Relaxed structures: HfCr6P4

In HfCr6P4, every Cr atom was replaced by V, Nb, Mo or Ta. Each began in the structure of HfCr6P4, and the atoms and the lattice relaxed within its symmetry.

HfCr6P4 (P-6m2), relaxed in PBEsol (our DFT code):
{"group": "P-6m2", "cell": {"a": 7.003, "c": 3.132}, "sites": [["Cr", "3j", 0.5376, 0.0751, 0], ["Cr", "3k", 0.1992, 0.3984, 0.5], ["Hf", "1a", 0, 0, 0], ["P", "1c", "1/3", "2/3", 0], ["P", "3k", 0.3649, 0.1824, 0.5]]}

HfCr6P4 (P-6m2), relaxed in vdW-DF3-opt1 (Quantum ESPRESSO):
{"group": "P-6m2", "cell": {"a": 7.026, "c": 3.146}, "sites": [["Cr", "3j", 0.5376, 0.0753, 0], ["Cr", "3k", 0.199, 0.3981, 0.5], ["Hf", "1a", 0, 0, 0], ["P", "1c", "1/3", "2/3", 0], ["P", "3k", 0.3643, 0.1821, 0.5]]}

HfCr6P4 (P-6m2), relaxed in HSE06 (our DFT code):
{"group": "P-6m2", "cell": {"a": 6.991, "c": 3.123}, "sites": [["Cr", "3j", 0.5361, 0.0722, 0], ["Cr", "3k", 0.1993, 0.3986, 0.5], ["Hf", "1a", 0, 0, 0], ["P", "1c", "1/3", "2/3", 0], ["P", "3k", 0.3689, 0.1844, 0.5]]}

HfV6P4 (P-6m2), relaxed in PBEsol (our DFT code):
{"group": "P-6m2", "cell": {"a": 7.203, "c": 3.224}, "sites": [["Hf", "1a", 0, 0, 0], ["P", "1c", "1/3", "2/3", 0], ["P", "3k", 0.3597, 0.1799, 0.5], ["V", "3j", 0.5317, 0.0635, 0], ["V", "3k", 0.2019, 0.4038, 0.5]]}

HfV6P4 (P-6m2), relaxed in vdW-DF3-opt1 (Quantum ESPRESSO):
{"group": "P-6m2", "cell": {"a": 7.221, "c": 3.24}, "sites": [["Hf", "1a", 0, 0, 0], ["P", "1c", "1/3", "2/3", 0], ["P", "3k", 0.3586, 0.1793, 0.5], ["V", "3j", 0.5318, 0.0635, 0], ["V", "3k", 0.2019, 0.4037, 0.5]]}

HfNb6P4 (P-6m2), relaxed in PBEsol (our DFT code):
{"group": "P-6m2", "cell": {"a": 7.782, "c": 3.348}, "sites": [["Hf", "1a", 0, 0, 0], ["Nb", "3j", 0.5416, 0.0831, 0], ["Nb", "3k", 0.1992, 0.3985, 0.5], ["P", "1c", "1/3", "2/3", 0], ["P", "3k", 0.338, 0.169, 0.5]]}

HfNb6P4 (P-6m2), relaxed in vdW-DF3-opt1 (Quantum ESPRESSO):
{"group": "P-6m2", "cell": {"a": 7.805, "c": 3.363}, "sites": [["Hf", "1a", 0, 0, 0], ["Nb", "3j", 0.5419, 0.0838, 0], ["Nb", "3k", 0.1991, 0.3983, 0.5], ["P", "1c", "1/3", "2/3", 0], ["P", "3k", 0.3368, 0.1684, 0.5]]}

HfMo6P4 (P-6m2), relaxed in PBEsol (our DFT code):
{"group": "P-6m2", "cell": {"a": 7.555, "c": 3.222}, "sites": [["Hf", "1a", 0, 0, 0], ["Mo", "3j", 0.5404, 0.0808, 0], ["Mo", "3k", 0.196, 0.3921, 0.5], ["P", "1c", "1/3", "2/3", 0], ["P", "3k", 0.3539, 0.1769, 0.5]]}

HfMo6P4 (P-6m2), relaxed in vdW-DF3-opt1 (Quantum ESPRESSO):
{"group": "P-6m2", "cell": {"a": 7.583, "c": 3.234}, "sites": [["Hf", "1a", 0, 0, 0], ["Mo", "3j", 0.5405, 0.0811, 0], ["Mo", "3k", 0.1958, 0.3915, 0.5], ["P", "1c", "1/3", "2/3", 0], ["P", "3k", 0.3533, 0.1767, 0.5]]}

HfTa6P4 (P-6m2), relaxed in PBEsol (our DFT code):
{"group": "P-6m2", "cell": {"a": 7.787, "c": 3.322}, "sites": [["Hf", "1a", 0, 0, 0], ["P", "1c", "1/3", "2/3", 0], ["P", "3k", 0.3417, 0.1709, 0.5], ["Ta", "3j", 0.5413, 0.0826, 0], ["Ta", "3k", 0.1988, 0.3977, 0.5]]}

HfTa6P4 (P-6m2), relaxed in vdW-DF3-opt1 (Quantum ESPRESSO):
{"group": "P-6m2", "cell": {"a": 7.808, "c": 3.332}, "sites": [["Hf", "1a", 0, 0, 0], ["P", "1c", "1/3", "2/3", 0], ["P", "3k", 0.3407, 0.1703, 0.5], ["Ta", "3j", 0.5416, 0.0833, 0], ["Ta", "3k", 0.1987, 0.3974, 0.5]]}

HfTa6P4 (P-6m2), relaxed in HSE06 (our DFT code):
{"group": "P-6m2", "cell": {"a": 7.795, "c": 3.354}, "sites": [["Hf", "1a", 0, 0, 0], ["P", "1c", "1/3", "2/3", 0], ["P", "3k", 0.3417, 0.1708, 0.5], ["Ta", "3j", 0.5407, 0.0814, 0], ["Ta", "3k", 0.1995, 0.3989, 0.5]]}

HfV6P4 (P-6m2), held on the lattice of HfCr6P4, relaxed in r2SCAN (our DFT code):
{"group": "P-6m2", "cell": {"a": 7.025, "c": 3.16}, "sites": [["Hf", "1a", 0, 0, 0], ["P", "1c", "1/3", "2/3", 0], ["P", "3k", 0.3599, 0.1799, 0.5], ["V", "3j", 0.5315, 0.063, 0], ["V", "3k", 0.2014, 0.4028, 0.5]]}

HfV6P4 (P-6m2), held on the lattice of HfCr6P4, relaxed in PBEsol (our DFT code):
{"group": "P-6m2", "cell": {"a": 7.003, "c": 3.132}, "sites": [["Hf", "1a", 0, 0, 0], ["P", "1c", "1/3", "2/3", 0], ["P", "3k", 0.361, 0.1805, 0.5], ["V", "3j", 0.532, 0.064, 0], ["V", "3k", 0.2011, 0.4021, 0.5]]}

HfV6P4 (P-6m2), held on the lattice of HfCr6P4, relaxed in vdW-DF3-opt1 (Quantum ESPRESSO):
{"group": "P-6m2", "cell": {"a": 7.026, "c": 3.145}, "sites": [["Hf", "1a", 0, 0, 0], ["P", "1c", "1/3", "2/3", 0], ["P", "3k", 0.3602, 0.1801, 0.5], ["V", "3j", 0.532, 0.064, 0], ["V", "3k", 0.201, 0.402, 0.5]]}
